Relaxed structures from a DFT study of randomly placed Mo atoms on Si sites in Mo3Si (Pm-3n); 12.0 per 100 lattice sites, or 48% of the Si sites

They can include metastable forms, forms that only their symmetry keeps from distorting, and reference structures, such as a clean host or a free molecule. Many lattices were held, and may come from another functional. Learned potentials proposed many of the starting structures, and made any amorphous part.

A periodic cell (167 Mo and 25 Si atoms), relaxed in PBEsol with the lattice free:
192
Lattice="0.0087 -9.83 -9.8325 -0.0013 -9.8343 9.8368 -14.7306 0.0055 0.0075" pbc="T T T"
Mo -13.492 -9.878 -7.368
Mo -1.226 -9.839 -7.364
Mo -12.29 -7.378 -7.363
Mo -7.343 -7.384 -7.376
Mo -11.043 -9.872 -7.339
Mo -8.57 -9.878 -7.347
Mo -6.136 -9.866 -7.337
Mo -3.661 -9.834 -7.321
Si -2.443 -7.367 -7.344
Mo -4.912 -12.259 -6.157
Mo -14.719 -12.318 -6.144
Mo -9.816 -12.308 -6.15
Mo -9.793 -7.428 -6.137
Mo -4.875 -7.386 -6.137
Mo -0.035 -7.385 -6.122
Mo -2.416 -13.512 -4.971
Mo -12.258 -13.526 -4.945
Mo -7.376 -13.507 -4.937
Mo -12.233 -11.061 -4.932
Mo -7.347 -11.065 -4.92
Mo -2.494 -11.066 -4.929
Si -9.785 -9.853 -4.917
Mo -14.714 -9.846 -4.893
Si -4.912 -9.818 -4.899
Mo -12.229 -8.601 -4.883
Mo -7.334 -8.608 -4.875
Mo -2.481 -8.598 -4.88
Mo -2.486 -6.156 -4.882
Mo -12.267 -6.133 -4.9
Mo -7.312 -6.144 -4.887
Si -4.894 -4.931 -4.884
Mo -0.006 -4.893 -4.896
Mo -14.722 -12.317 -3.675
Mo -9.765 -12.295 -3.702
Mo -4.943 -12.248 -3.68
Mo -9.746 -7.408 -3.684
Mo -4.913 -7.374 -3.676
Mo -0.037 -7.368 -3.68
Mo -1.237 -14.756 -2.506
Mo -13.506 -14.742 -2.507
Mo -11.023 -14.741 -2.491
Mo -8.575 -14.734 -2.486
Mo -6.126 -14.73 -2.483
Mo -3.681 -14.732 -2.459
Mo -12.251 -12.287 -2.461
Si -7.359 -12.279 -2.476
Mo -11.034 -9.839 -2.484
Mo -8.581 -9.839 -2.476
Mo -6.131 -9.815 -2.453
Mo -3.691 -9.784 -2.452
Si -2.475 -7.363 -2.453
Mo -2.472 -17.22 -2.423
Mo -2.458 -12.277 -2.445
Mo -13.504 -9.822 -2.394
Mo -1.227 -9.786 -2.43
Mo -12.274 -7.375 -2.431
Si -7.336 -7.374 -2.448
Mo -13.494 -4.915 -2.381
Mo -11.043 -4.918 -2.435
Mo -8.582 -4.919 -2.445
Mo -6.146 -4.927 -2.44
Mo -3.68 -4.924 -2.447
Mo -1.242 -4.922 -2.429
Mo -12.266 -2.452 -2.433
Si -7.35 -2.464 -2.445
Si -2.466 -2.482 -2.448
Mo -14.719 -17.2 -1.214
Mo -9.77 -17.167 -1.23
Mo -4.957 -17.207 -1.23
Mo -9.768 -12.315 -1.229
Mo -4.951 -12.235 -1.232
Mo -0.003 -12.24 -1.226
Mo -9.778 -7.372 -1.229
Mo -4.907 -7.363 -1.224
Mo -0.064 -7.358 -1.212
Mo -9.78 -2.46 -1.229
Mo -4.913 -2.502 -1.238
Mo -0.045 -2.511 -1.224
Mo -9.814 -19.65 0.003
Mo -12.27 -18.43 0.006
Mo -7.344 -18.437 -0.018
Mo -2.455 -18.433 0.046
Mo -12.226 -15.974 -0.014
Mo -7.383 -15.98 -0.034
Mo -2.461 -15.961 0.05
Mo -14.704 -14.727 -0.009
Si -9.806 -14.747 -0.015
Mo -4.925 -14.726 0.019
Mo -12.224 -13.499 -0.016
Mo -7.381 -13.499 -0.03
Mo -2.459 -13.514 0.041
Mo -7.327 -11.053 -0.027
Mo -12.312 -11.043 0.013
Mo -2.467 -11.038 0.035
Mo -9.82 -9.846 0.002
Si -4.911 -9.803 -0.017
Si -0.018 -9.811 0.017
Mo -7.351 -8.589 0.002
Mo -2.471 -8.609 -0.027
Mo -7.339 -6.159 0.008
Mo -2.472 -6.136 -0.022
Mo -9.822 -4.91 0.007
Si -4.91 -4.921 -0.017
Si -0.02 -4.924 0.013
Mo -7.323 -3.675 0.02
Mo -2.464 -3.689 0.009
Mo -12.266 -1.234 0.048
Mo -7.365 -1.249 0.017
Mo -2.471 -1.248 0.021
Mo -4.907 -0.017 0.023
Mo -0.001 -0.019 -0.02
Mo -12.293 -8.599 0.055
Mo -12.303 -6.144 0.051
Mo -12.314 -3.687 0.055
Mo -9.814 -17.186 1.248
Mo -4.867 -17.204 1.239
Mo -0.034 -17.204 1.235
Mo -9.818 -12.306 1.247
Mo -4.858 -12.253 1.241
Mo -0.046 -12.251 1.23
Mo -14.721 -7.357 1.224
Mo -9.818 -7.352 1.234
Mo -4.92 -7.359 1.229
Mo -9.817 -2.486 1.245
Mo -0.007 -2.501 1.244
Mo -4.899 -2.498 1.254
Mo -11.042 -14.748 2.427
Mo -8.575 -14.747 2.424
Mo -3.693 -9.854 2.426
Mo -6.135 -9.774 2.417
Mo -2.458 -7.384 2.448
Mo -6.149 -4.925 2.422
Mo -3.682 -4.892 2.408
Mo -1.234 -4.909 2.45
Mo -6.137 -14.75 2.505
Mo -13.494 -14.727 2.47
Mo -3.676 -14.75 2.527
Mo -1.225 -14.734 2.486
Mo -12.292 -12.266 2.469
Mo -7.349 -12.271 2.456
Si -2.444 -12.295 2.477
Mo -13.521 -9.767 2.464
Mo -11.036 -9.789 2.488
Mo -8.591 -9.785 2.485
Mo -1.22 -9.838 2.464
Si -12.273 -7.358 2.472
Si -7.384 -7.358 2.452
Mo -13.509 -4.93 2.461
Mo -11.051 -4.921 2.498
Mo -8.578 -4.916 2.492
Si -12.277 -2.48 2.47
Si -7.367 -2.467 2.465
Si -2.451 -2.455 2.451
Mo -4.876 -12.316 3.694
Mo -9.818 -12.24 3.7
Mo -0.029 -12.244 3.701
Mo -14.691 -7.357 3.702
Mo -9.839 -7.355 3.685
Mo -4.953 -7.361 3.69
Mo -9.796 -14.745 4.907
Mo -12.266 -13.526 4.941
Mo -7.375 -11.065 4.943
Mo -2.432 -11.067 4.916
Mo -12.282 -11.048 4.933
Mo -4.908 -9.854 4.912
Si -14.722 -9.813 4.922
Si -9.819 -9.808 4.925
Mo -12.267 -8.606 4.886
Mo -7.389 -8.585 4.899
Mo -2.434 -8.597 4.907
Mo -12.259 -6.122 4.893
Mo -7.398 -6.144 4.902
Mo -2.432 -6.15 4.907
Si -14.719 -4.923 4.903
Si -9.815 -4.913 4.916
Mo -4.895 -4.895 4.898
Mo -7.3 -13.517 4.952
Mo -2.5 -13.506 4.953
Mo -9.793 -7.365 6.131
Mo -4.952 -7.378 6.136
Mo 0 -7.386 6.128
Mo -4.917 -12.327 6.18
Mo -0.032 -12.258 6.16
Mo -9.769 -12.241 6.153
Mo -1.244 -9.877 7.342
Mo -8.572 -9.821 7.35
Mo -3.683 -9.889 7.39
Mo -13.506 -9.831 7.353
Mo -11.044 -9.816 7.352
Mo -6.142 -9.843 7.379
Mo -12.269 -7.369 7.368
Si -7.374 -7.364 7.356

A periodic cell (167 Mo and 25 Si atoms), relaxed in PBEsol with the lattice free:
192
Lattice="4.9232 -9.8347 4.9187 14.7398 4.9041 0.0034 0.0007 4.912 14.7446" pbc="T T T"
Mo 9.884 2.442 1.214
Mo 14.724 2.443 1.207
Mo 2.449 -2.48 2.449
Mo 1.239 -0.023 2.415
Mo 3.675 -0.01 2.412
Mo 6.146 -0.027 2.419
Mo 13.524 -0.02 2.445
Mo 15.962 -0.032 2.449
Mo 13.515 4.891 2.403
Mo 7.401 -2.49 2.492
Mo 8.609 -0.037 2.503
Mo 11.069 -0.031 2.476
Mo 7.395 2.441 2.453
Si 12.292 2.432 2.455
Mo 4.924 -2.479 3.683
Mo 9.895 -2.441 3.701
Mo 14.743 -2.427 3.668
Mo 9.891 2.407 3.69
Mo 14.693 2.405 3.682
Mo 4.916 2.51 3.682
Mo 7.351 -8.62 4.871
Mo 7.349 -6.156 4.873
Mo 12.296 -6.153 4.903
Mo 4.9 -4.938 4.912
Mo 9.834 -4.93 4.934
Mo 14.765 -4.915 4.906
Mo 2.439 -3.682 4.934
Mo 12.308 -3.705 4.866
Mo 17.24 -3.692 4.879
Mo 17.169 -1.255 4.868
Mo 2.478 -1.228 4.947
Mo 12.308 -1.238 4.895
Mo 4.943 0.02 4.887
Si 9.855 -0.009 4.934
Si 14.743 -0.016 4.898
Mo 2.451 1.23 4.937
Mo 7.422 1.218 4.924
Mo 12.293 1.206 4.903
Mo 7.325 3.682 4.919
Mo 12.301 3.682 4.875
Mo 9.803 4.887 4.911
Mo 14.745 4.885 4.92
Mo 7.369 -3.71 4.965
Mo 7.407 -1.241 4.972
Mo 4.887 -7.423 6.143
Mo 9.816 -7.411 6.143
Mo 9.815 -2.435 6.149
Mo 14.787 -2.428 6.143
Mo 14.794 2.403 6.144
Mo 4.912 -2.452 6.151
Mo 9.832 2.405 6.166
Mo 4.877 2.492 6.152
Si 17.203 -2.481 7.35
Mo 13.518 -0.003 7.345
Mo 15.984 -0.012 7.331
Mo 7.363 -7.364 7.375
Mo 3.673 -4.928 7.359
Mo 6.146 -4.881 7.389
Mo 8.597 -4.883 7.43
Mo 11.068 -4.912 7.414
Mo 13.52 -4.936 7.364
Mo 15.99 -4.935 7.362
Si 7.366 -2.458 7.401
Mo 12.296 -2.474 7.374
Si 2.487 -2.447 7.374
Mo 8.607 -0.053 7.405
Mo 1.251 0.015 7.421
Mo 3.691 0.029 7.383
Mo 6.145 -0.014 7.395
Mo 11.063 -0.011 7.389
Si 2.457 2.474 7.408
Mo 7.36 2.465 7.377
Mo 12.314 2.461 7.384
Mo 8.597 4.944 7.378
Mo 11.06 4.9 7.366
Mo 13.516 4.914 7.411
Mo 4.875 -7.374 8.603
Mo 4.911 -2.453 8.612
Mo 9.803 -2.471 8.622
Mo 14.77 -2.473 8.603
Mo 9.824 2.423 8.613
Mo 4.878 2.503 8.611
Mo 14.797 2.49 8.615
Mo 14.772 7.377 8.616
Mo 4.934 -4.924 9.849
Mo 17.202 -3.699 9.797
Mo 2.446 -1.229 9.824
Mo 7.394 -1.238 9.848
Mo 17.193 -1.233 9.803
Si 9.827 -0.022 9.842
Mo 14.74 0.004 9.826
Mo 7.41 1.229 9.847
Mo 17.22 1.217 9.799
Mo 2.466 3.7 9.845
Mo 7.314 3.687 9.843
Mo 9.823 4.914 9.83
Si 14.752 4.927 9.849
Mo 12.32 6.136 9.844
Mo 7.409 -6.158 9.889
Si 9.824 -4.904 9.859
Mo 7.395 -3.676 9.857
Mo 12.25 -3.687 9.877
Mo 12.247 -1.229 9.861
Mo 4.921 0.013 9.853
Mo 2.432 1.24 9.861
Mo 12.25 1.216 9.86
Mo 12.331 3.692 9.882
Mo 4.969 -7.383 11.067
Mo 4.968 -2.46 11.084
Mo 9.833 -2.463 11.068
Mo 14.684 -2.459 11.065
Mo 9.865 2.408 11.066
Mo 4.876 2.48 11.058
Mo 14.703 2.479 11.07
Mo 14.761 7.379 11.052
Mo 6.15 -4.897 12.349
Mo 8.596 -4.903 12.309
Mo 11.045 -4.88 12.3
Si 7.395 -2.474 12.309
Mo 17.195 -2.475 12.267
Si 12.265 -2.446 12.298
Mo 8.608 -0.063 12.288
Mo 3.689 0.038 12.333
Mo 6.144 -0.047 12.335
Mo 11.053 -0.013 12.29
Mo 13.516 0.01 12.323
Mo 15.982 0.013 12.313
Mo 18.431 -0.015 12.328
Mo 7.368 2.435 12.294
Si 12.287 2.434 12.307
Si 2.455 2.475 12.288
Mo 17.208 2.47 12.291
Mo 3.685 4.903 12.274
Mo 6.132 4.908 12.283
Mo 8.608 4.895 12.287
Mo 11.048 4.858 12.308
Mo 13.529 4.876 12.322
Mo 15.965 4.946 12.294
Mo 12.29 7.347 12.298
Mo 4.941 -2.466 13.527
Mo 9.821 -2.458 13.53
Mo 14.707 -2.42 13.522
Mo 4.876 2.442 13.532
Mo 9.865 2.394 13.53
Mo 14.738 2.45 13.531
Mo 9.824 7.363 13.507
Mo 14.791 7.361 13.526
Si 9.81 -4.904 14.748
Mo 12.234 -3.696 14.718
Mo 7.372 -1.244 14.746
Mo 12.27 -1.232 14.716
Mo 17.208 -1.231 14.744
Si 9.833 -0.027 14.731
Si 14.746 0.004 14.744
Mo 2.446 1.197 14.714
Mo 7.385 1.204 14.738
Mo 12.291 1.221 14.744
Mo 2.454 3.691 14.704
Mo 7.339 3.666 14.742
Si 0.006 4.899 14.724
Si 4.893 4.89 14.725
Mo 7.335 6.13 14.742
Si 4.925 -4.919 14.76
Mo 7.375 -3.695 14.753
Si 4.921 -0.019 14.752
Mo 17.217 1.209 14.783
Mo 12.335 3.669 14.754
Mo 17.198 3.68 14.782
Mo 9.815 4.888 14.767
Si 14.755 4.897 14.752
Mo 12.331 6.116 14.772
Mo 12.323 8.577 14.752
Mo 4.922 -2.475 15.965
Mo 9.791 -2.462 15.962
Mo 14.754 -2.419 15.979
Mo 4.913 2.415 15.972
Mo 9.863 2.389 15.976
Mo 14.763 2.441 15.967
Mo 6.139 -4.934 17.183
Si 7.359 -2.493 17.186
Mo 12.275 -2.467 17.197
Mo 3.69 -0.056 17.167
Mo 8.608 -0.065 17.182
Mo 6.146 -0.047 17.16
Mo 11.058 0.014 17.162
Mo 13.517 0.025 17.154
Mo 15.978 0.029 17.184
Mo 18.446 -0.007 17.206
Si 17.209 2.436 17.191
Si 12.312 2.451 17.188
Mo 4.922 -2.511 18.413
Mo 9.779 -2.502 18.434

A periodic cell (167 Mo and 25 Si atoms), relaxed in PBEsol with the lattice free:
192
Lattice="-0.0052 -9.8329 -9.8359 -0.0082 -9.8261 9.8291 -14.7485 -4.9248 0.0005" pbc="T T T"
Mo -9.853 -12.309 -8.624
Mo -4.919 -12.281 -8.614
Mo -13.537 -14.806 -7.388
Mo -11.063 -14.801 -7.435
Mo -8.619 -14.755 -7.42
Mo -12.311 -12.311 -7.402
Mo -2.454 -12.285 -7.39
Mo -6.142 -9.832 -7.366
Mo -3.688 -9.783 -7.385
Mo -1.218 -9.801 -7.388
Mo -7.386 -12.29 -7.349
Mo -4.892 -12.325 -6.157
Mo -14.742 -17.228 -6.141
Mo -9.868 -12.296 -6.143
Mo -0.033 -7.368 -6.137
Mo -12.332 -18.45 -4.967
Mo -12.333 -15.974 -4.97
Mo -7.328 -15.986 -4.915
Si -14.751 -14.755 -4.93
Mo -9.832 -14.755 -4.924
Si -4.903 -14.76 -4.909
Mo -12.344 -13.526 -4.922
Mo -7.349 -13.529 -4.866
Mo -2.468 -13.531 -4.923
Mo -12.344 -11.065 -4.914
Mo -7.389 -11.062 -4.877
Mo -2.421 -11.056 -4.923
Mo -9.849 -9.82 -4.919
Mo -4.907 -9.843 -4.919
Mo -7.366 -8.615 -4.915
Mo -2.42 -8.604 -4.92
Mo -2.463 -6.137 -4.916
Si -0.024 -4.906 -4.895
Mo -9.843 -17.221 -3.705
Mo -4.865 -17.184 -3.687
Mo -9.82 -12.278 -3.703
Mo -4.939 -12.326 -3.69
Mo -0.033 -12.295 -3.699
Mo -9.876 -7.339 -3.691
Mo -4.877 -7.34 -3.685
Mo -0.032 -7.347 -3.698
Mo -13.559 -19.695 -2.513
Mo -12.294 -17.23 -2.481
Mo -7.374 -17.19 -2.463
Si -2.442 -17.215 -2.468
Mo -13.535 -14.751 -2.48
Mo -3.691 -14.792 -2.453
Mo -1.235 -14.781 -2.488
Mo -6.135 -14.713 -2.452
Mo -12.279 -12.285 -2.469
Mo -2.484 -12.279 -2.458
Mo -6.142 -9.889 -2.46
Mo -13.544 -9.8 -2.45
Mo -3.68 -9.79 -2.459
Mo -1.215 -9.774 -2.459
Mo -7.38 -7.403 -2.47
Si -2.443 -7.355 -2.461
Mo -6.148 -4.92 -2.502
Mo -3.682 -4.929 -2.477
Mo -1.227 -4.919 -2.452
Mo -11.083 -19.716 -2.438
Mo -8.617 -19.672 -2.434
Mo -11.064 -14.764 -2.429
Mo -8.63 -14.715 -2.408
Si -7.39 -12.298 -2.439
Mo -8.622 -9.868 -2.407
Mo -11.078 -9.789 -2.416
Si -12.309 -7.366 -2.446
Mo -14.749 -22.167 -1.24
Mo -14.752 -17.175 -1.228
Mo -9.838 -17.205 -1.224
Mo -4.881 -17.182 -1.237
Mo -9.834 -12.283 -1.212
Mo -4.955 -12.319 -1.222
Mo -14.747 -7.378 -1.228
Mo -9.883 -7.379 -1.22
Mo -4.877 -7.387 -1.229
Mo -0.006 -7.349 -1.221
Mo -12.311 -20.89 -0.051
Mo -12.339 -23.374 -0.045
Mo -7.419 -20.903 -0.014
Si -9.845 -19.675 -0.01
Mo -4.924 -19.648 -0.008
Mo -12.271 -18.446 -0.002
Mo -7.4 -18.436 -0.007
Mo -2.411 -18.422 -0.008
Mo -12.313 -15.962 0.008
Mo -7.36 -15.957 0.009
Mo -2.49 -15.976 -0.009
Si -4.931 -14.751 0
Si -14.745 -14.731 0.002
Si -9.839 -14.748 0.013
Mo -0.025 -14.734 0.004
Mo -12.303 -13.527 0.011
Mo -7.376 -13.531 0.008
Mo -2.519 -13.517 0.006
Mo -12.304 -11.053 0.002
Mo -7.414 -11.071 0.001
Mo -2.437 -11.063 0.004
Mo -4.919 -9.853 -0.004
Si -14.745 -9.825 -0.005
Si -9.851 -9.827 -0.002
Mo -12.315 -8.62 -0.005
Mo -7.413 -8.602 -0.001
Mo -2.418 -8.588 0.004
Mo -7.413 -6.154 -0.01
Mo -12.314 -6.145 -0.015
Mo -2.427 -6.142 0
Si -14.744 -4.943 -0.011
Si -9.86 -4.929 -0.019
Mo -4.934 -4.914 -0.004
Mo -7.414 -3.693 -0.015
Mo -2.42 -3.69 -0.032
Mo -2.405 -1.234 -0.035
Mo -9.829 -17.198 1.214
Mo -4.888 -17.172 1.22
Mo -0.033 -17.243 1.207
Mo -14.747 -12.28 1.217
Mo -9.835 -12.286 1.21
Mo -4.955 -12.313 1.228
Mo -0.009 -12.242 1.223
Mo -14.722 -7.386 1.21
Mo -9.874 -7.39 1.21
Mo -4.882 -7.399 1.222
Mo -11.08 -19.664 2.417
Mo -8.621 -19.657 2.417
Mo -8.637 -14.707 2.442
Si -7.393 -12.3 2.441
Mo -8.62 -9.883 2.406
Mo -11.071 -9.808 2.413
Si -12.299 -7.382 2.434
Mo -1.219 -4.947 2.443
Mo -13.553 -19.662 2.504
Mo -12.294 -17.217 2.472
Mo -7.37 -17.191 2.458
Si -2.463 -17.198 2.457
Mo -11.059 -14.755 2.468
Mo -3.703 -14.784 2.455
Mo -1.235 -14.772 2.49
Mo -13.537 -14.744 2.487
Mo -6.136 -14.703 2.458
Mo -12.285 -12.276 2.482
Mo -2.478 -12.278 2.474
Mo -6.144 -9.892 2.457
Mo -13.548 -9.796 2.451
Mo -3.682 -9.793 2.465
Mo -1.214 -9.774 2.465
Mo -7.383 -7.394 2.464
Si -2.445 -7.365 2.457
Mo -3.689 -4.958 2.468
Mo -6.139 -4.917 2.497
Mo -9.846 -17.162 3.702
Mo -4.89 -17.166 3.687
Mo -9.819 -12.324 3.698
Mo -4.954 -12.324 3.689
Mo -0.021 -12.278 3.701
Mo -9.875 -7.392 3.694
Mo -4.871 -7.355 3.685
Mo -0.019 -7.36 3.7
Mo -12.32 -15.961 4.948
Mo -7.375 -15.969 4.912
Si -14.743 -14.753 4.932
Si -9.846 -14.756 4.919
Si -4.92 -14.748 4.903
Mo -12.309 -13.54 4.941
Mo -7.391 -13.531 4.877
Mo -2.468 -13.529 4.944
Mo -12.339 -11.061 4.933
Mo -7.386 -11.059 4.87
Mo -2.417 -11.049 4.943
Mo -9.842 -9.852 4.913
Mo -4.908 -9.837 4.916
Mo -7.367 -8.608 4.904
Mo -2.402 -8.602 4.911
Mo -2.449 -6.143 4.913
Si -0.019 -4.919 4.899
Mo -12.345 -18.444 4.961
Mo -14.745 -12.305 6.142
Mo -9.892 -12.346 6.132
Mo -4.865 -12.324 6.143
Mo -0.019 -12.284 6.144
Mo -7.381 -12.286 7.348
Mo -13.536 -14.766 7.368
Mo -11.072 -14.764 7.382
Mo -8.622 -14.749 7.374
Si -12.317 -12.316 7.364
Si -2.441 -12.288 7.37
Mo -6.149 -9.827 7.356
Mo -3.675 -9.815 7.367
Mo -1.229 -9.827 7.369
Mo -9.898 -12.3 8.599
Mo -4.87 -12.272 8.596

A periodic cell (144 Mo and 48 Si atoms), relaxed in PBEsol with the lattice free:
192
Lattice="-0.0003 -9.7001 -9.6974 -0.002 -9.7015 9.6989 -14.5455 -0.0017 0.0012" pbc="T T T"
Mo -13.335 -9.702 -7.272
Mo -10.911 -9.703 -7.272
Mo -8.487 -9.702 -7.272
Mo -6.062 -9.702 -7.272
Mo -3.638 -9.701 -7.272
Mo -1.214 -9.701 -7.273
Si -12.121 -7.275 -7.272
Si -7.273 -7.274 -7.273
Si -2.424 -7.274 -7.273
Mo -9.697 -12.127 -6.06
Mo -4.849 -12.127 -6.06
Mo 0 -12.126 -6.061
Mo -9.696 -7.277 -6.06
Mo -4.848 -7.276 -6.061
Mo 0 -7.276 -6.061
Si -4.85 -14.55 -4.847
Si -0.001 -14.549 -4.848
Mo -12.122 -13.341 -4.847
Mo -7.273 -13.341 -4.848
Mo -2.425 -13.34 -4.848
Mo -12.122 -10.915 -4.847
Mo -7.274 -10.914 -4.848
Mo -2.425 -10.914 -4.848
Si -9.698 -9.7 -4.847
Si -4.849 -9.699 -4.848
Si -0.001 -9.699 -4.848
Mo -12.121 -8.491 -4.848
Mo -7.273 -8.49 -4.848
Mo -2.424 -8.489 -4.848
Mo -12.122 -6.064 -4.848
Mo -7.273 -6.064 -4.848
Mo -2.425 -6.063 -4.849
Si -9.697 -4.85 -4.848
Si -4.849 -4.849 -4.848
Si 0 -4.848 -4.848
Mo -9.698 -12.127 -3.635
Mo -4.849 -12.127 -3.635
Mo -0.001 -12.126 -3.635
Mo -9.697 -7.277 -3.635
Mo -4.849 -7.276 -3.635
Mo 0 -7.276 -3.636
Mo -13.336 -14.553 -2.422
Mo -10.912 -14.553 -2.422
Mo -8.488 -14.552 -2.423
Mo -6.063 -14.553 -2.423
Mo -3.639 -14.552 -2.423
Mo -1.215 -14.552 -2.423
Si -12.122 -12.126 -2.423
Si -7.273 -12.125 -2.423
Si -2.425 -12.124 -2.424
Mo -13.336 -9.702 -2.423
Mo -10.911 -9.703 -2.423
Mo -8.487 -9.702 -2.423
Mo -6.063 -9.702 -2.423
Mo -3.639 -9.701 -2.423
Mo -1.214 -9.702 -2.424
Si -12.121 -7.275 -2.423
Si -7.273 -7.275 -2.424
Si -2.424 -7.274 -2.424
Mo -13.335 -4.852 -2.423
Mo -10.91 -4.853 -2.423
Mo -8.487 -4.851 -2.423
Mo -6.062 -4.852 -2.424
Mo -3.638 -4.851 -2.424
Mo -1.213 -4.851 -2.424
Si -12.121 -2.425 -2.423
Si -7.272 -2.424 -2.424
Si -2.424 -2.424 -2.424
Mo -9.698 -16.978 -1.211
Mo -4.85 -16.977 -1.211
Mo -0.001 -16.977 -1.211
Mo -9.698 -12.128 -1.211
Mo -4.849 -12.127 -1.211
Mo 0 -12.126 -1.212
Mo -9.697 -7.277 -1.211
Mo -4.848 -7.277 -1.212
Mo 0 -7.276 -1.212
Mo -9.696 -2.427 -1.212
Mo -4.848 -2.426 -1.212
Mo 0.001 -2.426 -1.212
Mo -12.123 -18.192 0.002
Mo -7.274 -18.191 0.002
Mo -2.426 -18.191 0.001
Mo -12.123 -15.766 0.002
Mo -7.275 -15.765 0.001
Mo -2.426 -15.764 0.001
Si -9.699 -14.551 0.002
Si -4.85 -14.55 0.002
Si -0.002 -14.55 0.001
Mo -12.122 -13.341 0.002
Mo -7.274 -13.341 0.001
Mo -2.425 -13.34 0.001
Mo -12.123 -10.915 0.002
Mo -7.274 -10.915 0.001
Mo -2.426 -10.914 0.001
Si -9.698 -9.7 0.002
Si -4.85 -9.7 0.001
Si -0.001 -9.699 0.001
Mo -12.122 -8.491 0.002
Mo -7.273 -8.49 0.001
Mo -2.425 -8.49 0.001
Mo -12.122 -6.065 0.001
Mo -7.273 -6.064 0.001
Mo -2.425 -6.064 0
Si -9.697 -4.85 0.001
Si -4.849 -4.849 0.001
Si 0 -4.849 0.001
Mo -12.121 -3.641 0.001
Mo -7.273 -3.64 0.001
Mo -2.424 -3.639 0
Mo -12.121 -1.214 0.001
Mo -7.273 -1.214 0
Mo -2.424 -1.213 0
Si -9.697 0 0.001
Si -4.848 0.001 0.001
Si 0 0.002 0
Mo -9.699 -16.978 1.215
Mo -4.85 -16.978 1.214
Mo -0.002 -16.977 1.214
Mo -9.698 -12.128 1.214
Mo -4.85 -12.127 1.214
Mo -0.001 -12.127 1.214
Mo -9.698 -7.277 1.214
Mo -4.849 -7.277 1.214
Mo -0.001 -7.276 1.213
Mo -9.697 -2.427 1.214
Mo -4.849 -2.426 1.213
Mo 0 -2.426 1.213
Mo -13.337 -14.553 2.427
Mo -10.912 -14.554 2.427
Mo -8.488 -14.553 2.426
Mo -6.064 -14.553 2.426
Mo -3.64 -14.552 2.426
Mo -1.215 -14.553 2.426
Si -12.123 -12.126 2.426
Si -7.274 -12.126 2.426
Si -2.426 -12.125 2.426
Mo -13.336 -9.703 2.427
Mo -10.912 -9.703 2.426
Mo -8.488 -9.702 2.426
Mo -6.063 -9.703 2.426
Mo -3.639 -9.702 2.426
Mo -1.215 -9.702 2.426
Si -12.122 -7.276 2.426
Si -7.273 -7.275 2.426
Si -2.425 -7.274 2.425
Mo -13.336 -4.852 2.426
Mo -10.911 -4.853 2.426
Mo -8.487 -4.852 2.426
Mo -6.062 -4.852 2.425
Mo -3.639 -4.851 2.425
Mo -1.214 -4.852 2.425
Si -12.121 -2.425 2.426
Si -7.273 -2.425 2.425
Si -2.424 -2.424 2.425
Mo -9.698 -12.128 3.638
Mo -4.849 -12.127 3.638
Mo -0.001 -12.127 3.637
Mo -9.697 -7.277 3.638
Mo -4.849 -7.277 3.637
Mo 0 -7.276 3.637
Mo -2.426 -10.914 4.85
Mo -2.425 -8.49 4.85
Mo -7.274 -6.064 4.85
Mo -2.425 -6.064 4.85
Mo -12.123 -13.342 4.851
Mo -7.274 -13.341 4.85
Mo -2.426 -13.341 4.85
Mo -12.123 -10.916 4.851
Mo -7.275 -10.915 4.85
Si -9.698 -9.701 4.851
Si -4.85 -9.7 4.85
Si -0.001 -9.7 4.85
Mo -12.122 -8.491 4.85
Mo -7.274 -8.491 4.85
Mo -12.122 -6.065 4.85
Si -9.698 -4.85 4.851
Mo -9.699 -12.128 6.063
Mo -4.85 -12.128 6.063
Mo -0.002 -12.127 6.063
Mo -9.698 -7.278 6.063
Mo -4.85 -7.277 6.063
Mo -0.001 -7.277 6.062
Mo -13.337 -9.703 7.276
Mo -10.912 -9.704 7.275
Mo -8.488 -9.703 7.275
Mo -6.063 -9.703 7.275
Mo -3.64 -9.702 7.275
Mo -1.215 -9.703 7.274
Si -12.122 -7.276 7.275
Si -7.274 -7.275 7.275
Si -2.425 -7.275 7.274
